Relaxed surfaces of RhIrP (P4/nmm)

Miller indices refer to the conventional cell with roughly a = 3.9 Å, c = 5.5 Å. A slab's termination, or an adsorbate's site, needn't be the most stable one. Unless it was free, the lattice is the bulk crystal's, which may come from another functional.

A (001) slab (8 Ir, 8 P and 8 Rh atoms), relaxed in RPBE with the first 10 atoms held:
24
Lattice="5.5936 0 0 0 5.5936 0 0 0 25.5282" pbc="T T F"
Rh 0 0 11.354
Rh 2.797 0 11.354
Rh 0 2.797 11.354
Rh 2.797 2.797 11.354
P 1.398 1.398 12.764
P 4.195 4.195 12.764
Ir 0 0 14.151
Ir 2.797 0 14.151
Ir 0 2.797 14.151
Ir 2.797 2.797 14.151
P 4.195 4.195 7.474
Ir 0.036 0.036 8.598
Ir 2.76 0.036 8.598
Ir 0.036 2.76 8.598
Ir 2.76 2.76 8.598
P 4.195 1.398 9.919
P 1.398 4.195 9.919
P 4.195 1.398 15.557
P 1.398 4.195 15.557
Rh 2.82 2.82 16.904
Rh 5.57 2.82 16.904
Rh 2.82 5.57 16.904
Rh 5.57 5.57 16.904
P 1.398 1.398 17.964

A (001) slab with H added as an adsorbate (1 H, 8 Ir, 8 P and 8 Rh atoms), relaxed in RPBE with the first 17 atoms held:
25
Lattice="5.5936 0 0 0 5.5936 0 0 0 25.5282" pbc="T T F"
P 4.195 4.195 6.224
Ir 0.036 0.036 7.348
Ir 2.76 0.036 7.348
Ir 0.036 2.76 7.348
Ir 2.76 2.76 7.348
P 4.195 1.398 8.669
P 1.398 4.195 8.669
Rh 0 0 10.104
Rh 2.797 0 10.104
Rh 0 2.797 10.104
Rh 2.797 2.797 10.104
P 1.398 1.398 11.514
P 4.195 4.195 11.514
Ir 0 0 12.901
Ir 2.797 0 12.901
Ir 0 2.797 12.901
Ir 2.797 2.797 12.901
P 4.195 1.398 14.303
P 1.398 4.195 14.303
Rh 2.816 2.816 15.677
Rh 5.575 2.816 15.677
Rh 2.816 5.575 15.677
Rh 5.575 5.575 15.677
H 4.195 4.195 16.108
P 1.398 1.398 16.755

A (001) slab with H added as an adsorbate (1 H, 8 Ir, 8 P and 8 Rh atoms), relaxed in RPBE with the first 17 atoms held:
25
Lattice="5.5936 0 0 0 5.5936 0 0 0 25.5282" pbc="T T F"
P 1.398 1.398 6.315
Rh 2.82 2.82 7.374
Rh 5.57 2.82 7.374
Rh 2.82 5.57 7.374
Rh 5.57 5.57 7.374
P 4.195 1.398 8.722
P 1.398 4.195 8.722
Ir 0 0 10.127
Ir 2.797 0 10.127
Ir 0 2.797 10.127
Ir 2.797 2.797 10.127
P 1.398 1.398 11.514
P 4.195 4.195 11.514
Rh 0 0 12.924
Rh 2.797 0 12.924
Rh 0 2.797 12.924
Rh 2.797 2.797 12.924
P 4.212 1.398 14.368
P 1.402 4.195 14.354
Ir 0.026 0.001 15.724
Ir 2.765 0.028 15.668
Ir 0.026 2.796 15.724
Ir 2.765 2.769 15.668
H 0.521 1.398 16.691
P 4.154 4.195 16.856

A (001) slab with H added as an adsorbate (1 H, 8 Ir, 8 P and 8 Rh atoms), relaxed in RPBE with the first 17 atoms held:
25
Lattice="5.5936 0 0 0 5.5936 0 0 0 25.5282" pbc="T T F"
P 1.398 1.398 6.315
Rh 2.82 2.82 7.374
Rh 5.57 2.82 7.374
Rh 2.82 5.57 7.374
Rh 5.57 5.57 7.374
P 4.195 1.398 8.722
P 1.398 4.195 8.722
Ir 0 0 10.127
Ir 2.797 0 10.127
Ir 0 2.797 10.127
Ir 2.797 2.797 10.127
P 1.398 1.398 11.514
P 4.195 4.195 11.514
Rh 0 0 12.924
Rh 2.797 0 12.924
Rh 0 2.797 12.924
Rh 2.797 2.797 12.924
P 4.195 1.398 14.361
P 1.398 4.195 14.361
Ir 0.021 0.021 15.696
Ir 2.776 0.021 15.696
Ir 0.021 2.776 15.696
Ir 2.776 2.776 15.696
H 1.398 1.398 16.139
P 4.195 4.195 16.852

A (001) slab with H added as an adsorbate (1 H, 8 Ir, 8 P and 8 Rh atoms), relaxed in RPBE with the first 17 atoms held:
25
Lattice="5.5936 0 0 0 5.5936 0 0 0 25.5282" pbc="T T F"
P 1.398 1.398 6.315
Rh 2.82 2.82 7.374
Rh 5.57 2.82 7.374
Rh 2.82 5.57 7.374
Rh 5.57 5.57 7.374
P 4.195 1.398 8.722
P 1.398 4.195 8.722
Ir 0 0 10.127
Ir 2.797 0 10.127
Ir 0 2.797 10.127
Ir 2.797 2.797 10.127
P 1.398 1.398 11.514
P 4.195 4.195 11.514
Rh 0 0 12.924
Rh 2.797 0 12.924
Rh 0 2.797 12.924
Rh 2.797 2.797 12.924
P 4.233 1.391 14.363
P 1.391 4.233 14.363
Ir 2.804 2.804 15.645
Ir 2.795 0.05 15.673
Ir 0.05 2.795 15.673
Ir 0.082 0.082 15.797
P 4.206 4.206 16.841
H 0.639 0.639 17.206

A (001) slab with S added as an adsorbate (8 Ir, 8 P, 8 Rh and 1 S atoms), relaxed in RPBE with the first 17 atoms held:
25
Lattice="5.5936 0 0 0 5.5936 0 0 0 25.5282" pbc="T T F"
P 1.398 1.398 6.315
Rh 2.82 2.82 7.374
Rh 5.57 2.82 7.374
Rh 2.82 5.57 7.374
Rh 5.57 5.57 7.374
P 4.195 1.398 8.722
P 1.398 4.195 8.722
Ir 0 0 10.127
Ir 2.797 0 10.127
Ir 0 2.797 10.127
Ir 2.797 2.797 10.127
P 1.398 1.398 11.514
P 4.195 4.195 11.514
Rh 0 0 12.924
Rh 2.797 0 12.924
Rh 0 2.797 12.924
Rh 2.797 2.797 12.924
P 4.195 1.398 14.328
P 1.398 4.195 14.328
Ir 0.007 0.007 15.746
Ir 2.79 0.007 15.746
Ir 0.007 2.79 15.746
Ir 2.79 2.79 15.746
P 4.195 4.195 16.988
S 1.398 1.398 17.064

A (001) slab with S added as an adsorbate (8 Ir, 8 P, 8 Rh and 1 S atoms), relaxed in RPBE with the first 17 atoms held:
25
Lattice="5.5936 0 0 0 5.5936 0 0 0 25.5282" pbc="T T F"
P 4.195 4.195 6.224
Ir 0.036 0.036 7.348
Ir 2.76 0.036 7.348
Ir 0.036 2.76 7.348
Ir 2.76 2.76 7.348
P 4.195 1.398 8.669
P 1.398 4.195 8.669
Rh 0 0 10.104
Rh 2.797 0 10.104
Rh 0 2.797 10.104
Rh 2.797 2.797 10.104
P 1.398 1.398 11.514
P 4.195 4.195 11.514
Ir 0 0 12.901
Ir 2.797 0 12.901
Ir 0 2.797 12.901
Ir 2.797 2.797 12.901
P 4.195 1.398 14.264
P 1.398 4.195 14.265
Rh 2.807 2.807 15.726
Rh 5.584 2.807 15.726
Rh 2.807 5.584 15.726
Rh 5.584 5.584 15.726
P 1.398 1.398 16.859
S 4.195 4.195 17.044
